Relaxed structures from a DFT study of C on In's site at the P core of the 30° Shockley partial in InP (F-43m)

They can include metastable forms and reference structures, such as a clean host or a free molecule. Learned potentials proposed many of the starting structures, and made any amorphous part.

The defect in the perfect supercell (CIn287P288, charge +1), relaxed in r2SCAN:
576
Lattice="21.7031 -20.4618 0 21.7031 20.4618 0 0 0 16.707" pbc="T T T"
P 21.705 -17.903 -0.001
P 12.059 -11.093 0
P 19.299 -11.086 -0.002
In 14.471 -10.236 0
In 21.711 -10.228 -0.002
P 14.471 -7.677 0
P 21.721 -7.669 -0.001
In 9.642 -6.827 0.001
In 16.884 -6.821 0
P 9.644 -4.267 0
P 16.88 -4.262 0
P 24.117 -4.26 0
P 38.581 -4.257 0.009
In 4.822 -3.412 0
In 12.056 -3.413 0
In 19.29 -3.403 0.001
In 26.524 -3.406 0
P 4.822 -0.853 0
P 12.056 -0.853 0
P 26.524 -0.85 0
P 40.988 -0.855 -0.001
P 19.287 -0.843 0.002
In 7.234 0.001 -0.001
In 14.467 0.001 0
In 21.7 0.005 0.002
In 28.934 0 0
P 7.235 2.562 -0.001
P 14.466 2.562 0.001
P 21.699 2.563 0.002
P 28.938 2.554 0
In 16.874 3.422 0.004
In 24.112 3.412 0.002
P 31.354 5.947 -0.001
P 9.646 5.978 0
P 16.874 5.986 0.003
P 24.111 5.97 0.002
In 19.291 6.824 0
In 26.525 6.819 0.001
In 33.763 6.81 -0.001
P 12.051 9.381 0.009
P 19.287 9.382 0.005
P 26.522 9.377 0.002
In 21.701 10.23 0
In 28.938 10.223 0.001
P 21.685 12.788 0.003
P 28.931 12.782 0.001
In 24.103 13.641 0.003
P 24.11 16.198 0
In 34.93 -6.795 1.959
P 15.616 9.48 2.015
P 17.971 12.809 2.015
In 20.502 -17.047 2.088
P 20.506 -14.49 2.087
P 27.731 -14.495 2.088
In 15.678 -13.649 2.085
In 22.918 -13.635 2.086
P 15.68 -11.09 2.087
P 22.926 -11.076 2.084
P 30.141 -11.086 2.089
In 18.091 -10.232 2.087
In 25.34 -10.224 2.081
P 10.849 -7.679 2.09
P 18.096 -7.672 2.088
P 25.377 -7.666 2.07
P 32.558 -7.687 2.093
In 13.264 -6.824 2.09
In 20.508 -6.816 2.087
In 27.804 -6.821 2.053
P 6.025 -4.268 2.089
P 13.262 -4.265 2.089
P 20.498 -4.256 2.09
P 27.742 -4.266 2.081
P 34.981 -4.26 2.093
In 8.438 -3.414 2.088
In 15.674 -3.409 2.089
In 22.909 -3.406 2.089
In 30.145 -3.41 2.094
In 37.388 -3.398 2.1
P 1.199 -0.856 2.086
P 8.438 -0.854 2.087
P 30.152 -0.86 2.081
P 15.673 -0.849 2.09
P 22.907 -0.848 2.091
P 37.382 -0.849 2.089
In 32.582 -0.067 2.053
In 3.613 -0.003 2.087
In 10.85 0.002 2.087
In 18.081 0.011 2.092
In 25.319 0.002 2.091
In 39.794 0.005 2.091
P 32.571 2.502 2.07
P 3.615 2.556 2.087
P 10.85 2.563 2.086
P 18.079 2.573 2.093
P 25.319 2.56 2.091
P 39.793 2.559 2.087
In 6.026 3.408 2.088
In 13.261 3.417 2.087
In 20.494 3.417 2.091
In 27.731 3.409 2.089
In 34.97 3.391 2.081
P 13.258 5.98 2.087
P 20.49 5.976 2.093
P 27.731 5.966 2.09
P 34.971 5.95 2.084
In 8.437 6.817 2.091
In 22.905 6.823 2.091
In 30.147 6.808 2.088
In 15.646 6.892 2.056
P 22.899 9.381 2.093
P 30.143 9.367 2.09
In 10.843 10.218 2.101
In 25.315 10.229 2.091
In 32.556 10.224 2.089
In 18.054 10.253 2.07
P 25.305 12.787 2.092
In 20.422 13.643 2.056
In 27.723 13.635 2.091
P 20.484 16.198 2.087
In 22.902 17.048 2.087
P 14.435 12.812 4.098
P 21.705 -17.902 4.176
In 24.116 -17.051 4.176
P 16.887 -14.492 4.176
P 24.116 -14.493 4.176
In 19.299 -13.637 4.175
In 26.526 -13.642 4.176
P 12.062 -11.093 4.175
P 19.303 -11.079 4.175
P 26.53 -11.084 4.176
In 14.474 -10.235 4.176
In 21.715 -10.226 4.173
In 28.938 -10.235 4.178
P 14.476 -7.676 4.177
P 21.73 -7.667 4.17
P 28.952 -7.676 4.174
In 9.639 -6.828 4.179
In 16.889 -6.82 4.178
In 24.148 -6.82 4.162
In 31.354 -6.818 4.185
P 9.642 -4.268 4.177
P 16.882 -4.26 4.178
P 24.123 -4.262 4.173
P 31.355 -4.266 4.177
P 38.585 -4.261 4.18
In 4.816 -3.417 4.176
In 12.055 -3.412 4.177
In 19.292 -3.401 4.18
In 26.532 -3.414 4.173
In 33.761 -3.415 4.185
P 4.817 -0.858 4.175
P 12.055 -0.852 4.176
P 26.535 -0.856 4.174
P 33.771 -0.864 4.174
P 19.287 -0.839 4.182
P 40.996 -0.849 4.178
In 0.003 0.003 4.176
In 7.23 -0.006 4.176
In 14.466 0.005 4.176
In 21.702 0.007 4.18
In 28.946 -0.003 4.173
In 36.178 0.003 4.178
P 7.231 2.554 4.176
P 14.464 2.567 4.176
P 21.698 2.566 4.182
P 28.944 2.551 4.173
P 36.178 2.556 4.176
In 9.642 3.405 4.176
In 16.865 3.449 4.168
In 24.112 3.413 4.181
In 31.364 3.38 4.162
In 38.589 3.414 4.176
P 31.359 5.942 4.17
P 9.642 5.964 4.177
P 16.849 6.021 4.155
P 24.108 5.972 4.182
In 12.049 6.817 4.178
In 19.273 6.84 4.171
In 26.524 6.819 4.18
In 33.766 6.81 4.173
P 12.055 9.376 4.18
P 19.258 9.402 4.163
P 26.518 9.377 4.182
In 21.678 10.24 4.17
In 28.936 10.219 4.18
In 14.454 10.256 4.16
P 21.643 12.798 4.154
P 28.926 12.779 4.182
In 16.852 13.646 4.16
In 24.073 13.638 4.168
P 24.103 16.196 4.176
In 19.292 17.059 4.178
In 20.502 -17.047 6.265
P 20.502 -14.491 6.265
P 27.729 -14.497 6.265
In 15.682 -13.64 6.265
In 22.912 -13.638 6.265
P 15.684 -11.082 6.265
P 22.915 -11.08 6.265
P 30.141 -11.089 6.265
In 18.097 -10.227 6.265
In 25.325 -10.231 6.265
P 10.851 -7.681 6.265
P 18.106 -7.669 6.265
P 25.334 -7.673 6.265
P 32.563 -7.681 6.265
In 13.265 -6.824 6.265
In 20.522 -6.817 6.265
In 27.741 -6.821 6.265
In 34.966 -6.82 6.265
P 6.019 -4.271 6.265
P 13.263 -4.264 6.265
P 20.504 -4.257 6.265
P 27.738 -4.265 6.265
P 34.977 -4.268 6.265
In 8.433 -3.418 6.265
In 15.674 -3.406 6.265
In 22.916 -3.41 6.265
In 30.144 -3.409 6.265
In 37.383 -3.401 6.265
P 1.204 -0.853 6.265
P 8.435 -0.858 6.265
P 22.914 -0.851 6.265
P 30.15 -0.856 6.265
P 15.672 -0.845 6.265
P 37.383 -0.849 6.265
In 3.617 -0.003 6.265
In 10.847 -0.005 6.265
In 18.076 0.028 6.265
In 25.328 -0.003 6.265
In 32.561 -0.007 6.265
In 39.794 0.007 6.265
P 32.565 2.547 6.265
P 3.616 2.556 6.265
P 10.847 2.555 6.265
P 18.066 2.596 6.265
P 25.325 2.555 6.265
P 39.793 2.562 6.265
In 6.027 3.406 6.265
In 13.256 3.411 6.265
In 20.486 3.428 6.265
In 27.739 3.405 6.265
In 34.974 3.409 6.265
P 13.257 5.971 6.265
P 20.475 5.99 6.265
P 27.735 5.962 6.265
P 34.973 5.965 6.265
In 8.435 6.814 6.265
In 15.659 6.848 6.265
In 22.893 6.831 6.265
In 30.155 6.796 6.265
P 15.648 9.411 6.265
P 22.881 9.391 6.265
P 30.147 9.358 6.265
In 10.845 10.223 6.265
In 18.066 10.244 6.265
In 25.301 10.232 6.265
In 32.558 10.221 6.265
P 18.046 12.801 6.265
P 25.278 12.79 6.265
In 20.467 13.644 6.265
In 27.704 13.632 6.265
P 20.491 16.201 6.265
In 22.904 17.052 6.265
In 31.354 -6.818 8.346
P 38.585 -4.261 8.35
In 33.761 -3.415 8.346
P 19.287 -0.839 8.348
In 21.702 0.007 8.35
P 21.698 2.566 8.348
In 24.112 3.413 8.349
P 24.108 5.972 8.348
P 26.518 9.377 8.349
In 28.936 10.219 8.35
P 28.926 12.779 8.348
P 21.705 -17.902 8.354
In 24.116 -17.051 8.354
P 16.887 -14.492 8.355
P 24.116 -14.493 8.354
In 19.299 -13.637 8.355
In 26.526 -13.642 8.354
P 12.062 -11.093 8.355
P 19.303 -11.079 8.355
P 26.53 -11.084 8.354
In 14.474 -10.235 8.354
In 21.715 -10.226 8.357
In 28.938 -10.235 8.352
P 14.476 -7.676 8.353
P 21.73 -7.667 8.36
P 28.952 -7.676 8.356
In 9.639 -6.828 8.351
In 16.889 -6.82 8.352
In 24.148 -6.82 8.368
P 9.642 -4.268 8.353
P 16.882 -4.26 8.352
P 24.123 -4.262 8.357
P 31.355 -4.266 8.353
In 4.816 -3.417 8.354
In 12.055 -3.412 8.353
In 19.292 -3.401 8.35
In 26.532 -3.414 8.357
P 4.817 -0.858 8.355
P 12.055 -0.852 8.354
P 26.535 -0.856 8.356
P 33.771 -0.864 8.356
P 40.997 -0.849 8.353
In 0.003 0.003 8.354
In 7.23 -0.006 8.354
In 14.466 0.005 8.354
In 28.946 -0.003 8.357
In 36.178 0.003 8.352
P 7.231 2.554 8.354
P 14.464 2.567 8.354
P 28.944 2.551 8.357
P 36.178 2.556 8.355
In 9.642 3.405 8.354
In 16.865 3.449 8.362
In 31.364 3.38 8.368
In 38.589 3.414 8.354
P 31.359 5.942 8.36
P 9.642 5.964 8.353
P 16.849 6.021 8.376
In 12.049 6.817 8.352
In 19.273 6.84 8.36
In 26.524 6.819 8.35
In 33.766 6.81 8.357
P 12.055 9.376 8.35
P 19.258 9.402 8.367
In 21.678 10.24 8.36
In 14.454 10.256 8.37
P 14.435 12.812 8.433
P 21.643 12.798 8.376
In 16.852 13.646 8.37
In 24.073 13.638 8.362
P 24.103 16.196 8.355
In 19.292 17.059 8.352
In 20.502 -17.047 10.442
P 20.506 -14.49 10.444
P 27.731 -14.495 10.443
In 15.678 -13.649 10.445
In 22.918 -13.635 10.445
P 15.68 -11.09 10.444
P 22.926 -11.076 10.446
P 30.141 -11.086 10.442
In 18.091 -10.232 10.444
In 25.339 -10.224 10.449
P 10.849 -7.679 10.44
P 18.096 -7.672 10.443
P 32.558 -7.687 10.438
In 13.263 -6.824 10.44
In 20.508 -6.816 10.443
P 6.025 -4.268 10.442
P 13.262 -4.265 10.441
P 20.498 -4.256 10.44
P 27.742 -4.266 10.45
P 34.981 -4.26 10.438
In 8.438 -3.414 10.442
In 15.674 -3.41 10.441
In 22.909 -3.406 10.441
In 30.145 -3.41 10.436
In 37.388 -3.398 10.43
P 1.199 -0.856 10.445
P 8.438 -0.854 10.443
P 30.152 -0.86 10.45
P 15.673 -0.849 10.441
P 22.907 -0.848 10.439
P 37.382 -0.849 10.442
In 3.613 -0.003 10.443
In 10.85 0.002 10.443
In 18.081 0.011 10.438
In 25.319 0.002 10.439
In 39.794 0.005 10.439
P 3.615 2.556 10.443
P 10.85 2.563 10.444
P 18.079 2.573 10.438
P 25.319 2.56 10.439
P 39.793 2.559 10.443
In 6.026 3.408 10.442
In 13.261 3.417 10.443
In 20.494 3.417 10.439
In 27.731 3.409 10.441
In 34.97 3.391 10.449
P 13.258 5.98 10.443
P 20.49 5.976 10.437
P 27.731 5.966 10.44
P 34.971 5.95 10.446
In 8.437 6.817 10.439
In 22.905 6.823 10.439
In 30.147 6.808 10.442
P 22.899 9.381 10.438
P 30.143 9.367 10.44
In 10.843 10.218 10.43
In 25.315 10.229 10.439
In 32.556 10.224 10.441
P 25.305 12.787 10.438
In 27.723 13.635 10.439
P 20.484 16.198 10.443
In 22.902 17.049 10.443
P 25.377 -7.666 10.46
In 27.804 -6.821 10.477
In 32.582 -0.067 10.478
P 32.571 2.502 10.46
In 15.646 6.892 10.474
P 15.616 9.48 10.516
In 18.054 10.253 10.46
P 17.971 12.809 10.516
In 20.422 13.643 10.474
In 34.93 -6.795 10.572
In 21.701 -20.459 12.533
P 21.705 -17.903 12.532
In 24.118 -17.046 12.533
P 16.882 -14.509 12.533
P 24.127 -14.486 12.533
In 19.293 -13.646 12.532
In 26.54 -13.63 12.534
P 12.059 -11.093 12.53
P 19.299 -11.086 12.532
P 26.558 -11.069 12.537
In 14.471 -10.236 12.531
In 21.711 -10.228 12.532
In 28.97 -10.214 12.54
P 14.471 -7.677 12.53
P 21.721 -7.669 12.531
In 9.642 -6.827 12.529
In 16.884 -6.821 12.53
In 24.136 -6.818 12.533
P 9.644 -4.267 12.53
P 16.88 -4.262 12.53
P 24.117 -4.26 12.53
P 31.346 -4.26 12.538
P 38.58 -4.257 12.521
In 4.822 -3.412 12.53
In 12.056 -3.413 12.53
In 19.29 -3.403 12.529
In 26.524 -3.406 12.531
P 4.822 -0.853 12.531
P 12.056 -0.853 12.53
P 26.524 -0.85 12.53
P 40.988 -0.855 12.531
P 19.287 -0.843 12.528
In 7.234 0.001 12.531
In 14.467 0.001 12.53
In 21.7 0.005 12.528
In 28.934 0 12.531
In 36.169 -0.036 12.54
P 36.172 2.522 12.537
P 7.235 2.562 12.531
P 14.466 2.562 12.529
P 21.699 2.563 12.528
P 28.938 2.554 12.53
In 9.644 3.415 12.533
In 16.874 3.422 12.527
In 24.112 3.412 12.528
In 31.357 3.387 12.533
In 38.581 3.394 12.534
P 31.354 5.947 12.531
P 9.646 5.978 12.531
P 16.874 5.986 12.527
P 24.111 5.97 12.528
In 12.056 6.815 12.532
In 19.291 6.824 12.53
In 26.525 6.819 12.529
In 33.763 6.81 12.531
P 12.051 9.381 12.521
P 19.287 9.382 12.525
P 26.522 9.377 12.528
In 21.701 10.23 12.53
In 28.938 10.223 12.529
P 21.685 12.788 12.528
P 28.931 12.782 12.529
In 24.103 13.641 12.527
P 24.11 16.198 12.53
In 19.299 17.056 12.533
P 29.067 -7.658 12.575
In 31.506 -6.794 12.573
In 33.789 -3.567 12.572
P 33.791 -0.98 12.575
In 14.403 10.333 12.639
In 16.763 13.671 12.639
P 14.202 12.978 12.986
In 20.482 -17.072 14.619
P 20.496 -14.509 14.619
P 27.771 -14.455 14.619
In 15.677 -13.649 14.618
In 22.908 -13.645 14.619
P 15.679 -11.09 14.619
P 22.92 -11.084 14.619
P 30.242 -10.992 14.619
In 18.09 -10.232 14.618
In 25.332 -10.228 14.619
P 10.85 -7.679 14.619
P 18.094 -7.673 14.619
P 25.357 -7.669 14.619
P 33.089 -7.485 14.619
In 13.263 -6.824 14.618
In 20.507 -6.817 14.618
In 27.772 -6.82 14.619
C 34.966 -6.819 14.619
P 34.968 -4.828 14.619
P 6.025 -4.267 14.619
P 13.262 -4.265 14.619
P 20.497 -4.258 14.619
P 27.731 -4.263 14.619
In 37.329 -3.562 14.619
In 8.438 -3.414 14.619
In 15.673 -3.41 14.619
In 22.908 -3.406 14.618
In 30.13 -3.402 14.619
P 37.327 -0.975 14.619
P 8.438 -0.854 14.619
P 30.144 -0.852 14.619
P 1.21 -0.846 14.619
P 15.673 -0.85 14.619
P 22.905 -0.848 14.619
In 39.747 -0.06 14.619
In 3.624 0.012 14.619
In 10.85 -0.002 14.618
In 18.082 0.01 14.619
In 25.316 0.003 14.619
In 32.568 -0.041 14.619
P 32.564 2.519 14.619
P 39.77 2.509 14.619
P 3.632 2.573 14.619
P 10.85 2.559 14.619
P 18.079 2.572 14.619
P 25.318 2.56 14.619
In 6.045 3.438 14.619
In 13.261 3.407 14.618
In 20.494 3.414 14.618
In 27.73 3.409 14.618
In 34.968 3.394 14.619
P 13.261 5.97 14.619
P 20.494 5.973 14.619
P 27.73 5.966 14.619
P 34.969 5.952 14.619
In 15.67 6.818 14.619
In 22.908 6.821 14.619
In 30.147 6.807 14.618
In 8.483 6.883 14.619
P 15.682 9.385 14.619
P 22.904 9.379 14.619
P 30.143 9.367 14.619
In 18.098 10.224 14.619
In 25.318 10.23 14.619
In 32.555 10.224 14.618
In 10.979 10.33 14.619
P 18.084 12.781 14.619
P 25.306 12.788 14.619
In 20.5 13.648 14.619
In 27.724 13.635 14.618
P 20.498 16.202 14.619
In 22.915 17.058 14.619
P 14.202 12.978 16.252
In 14.402 10.333 16.598
In 16.763 13.671 16.598
In 21.701 -20.459 16.704
In 24.118 -17.046 16.705
P 16.882 -14.509 16.704
P 24.127 -14.486 16.704
In 19.293 -13.646 16.705
In 26.54 -13.63 16.703
P 26.558 -11.069 16.701
In 28.97 -10.214 16.697
P 29.067 -7.658 16.662
In 24.136 -6.818 16.704
In 31.506 -6.794 16.665
P 31.346 -4.26 16.699
In 33.789 -3.567 16.665
P 33.791 -0.98 16.662
In 36.169 -0.036 16.697
P 36.172 2.523 16.701
In 9.644 3.415 16.704
In 31.357 3.387 16.705
In 38.581 3.394 16.703
In 12.056 6.814 16.705
In 19.299 17.056 16.705
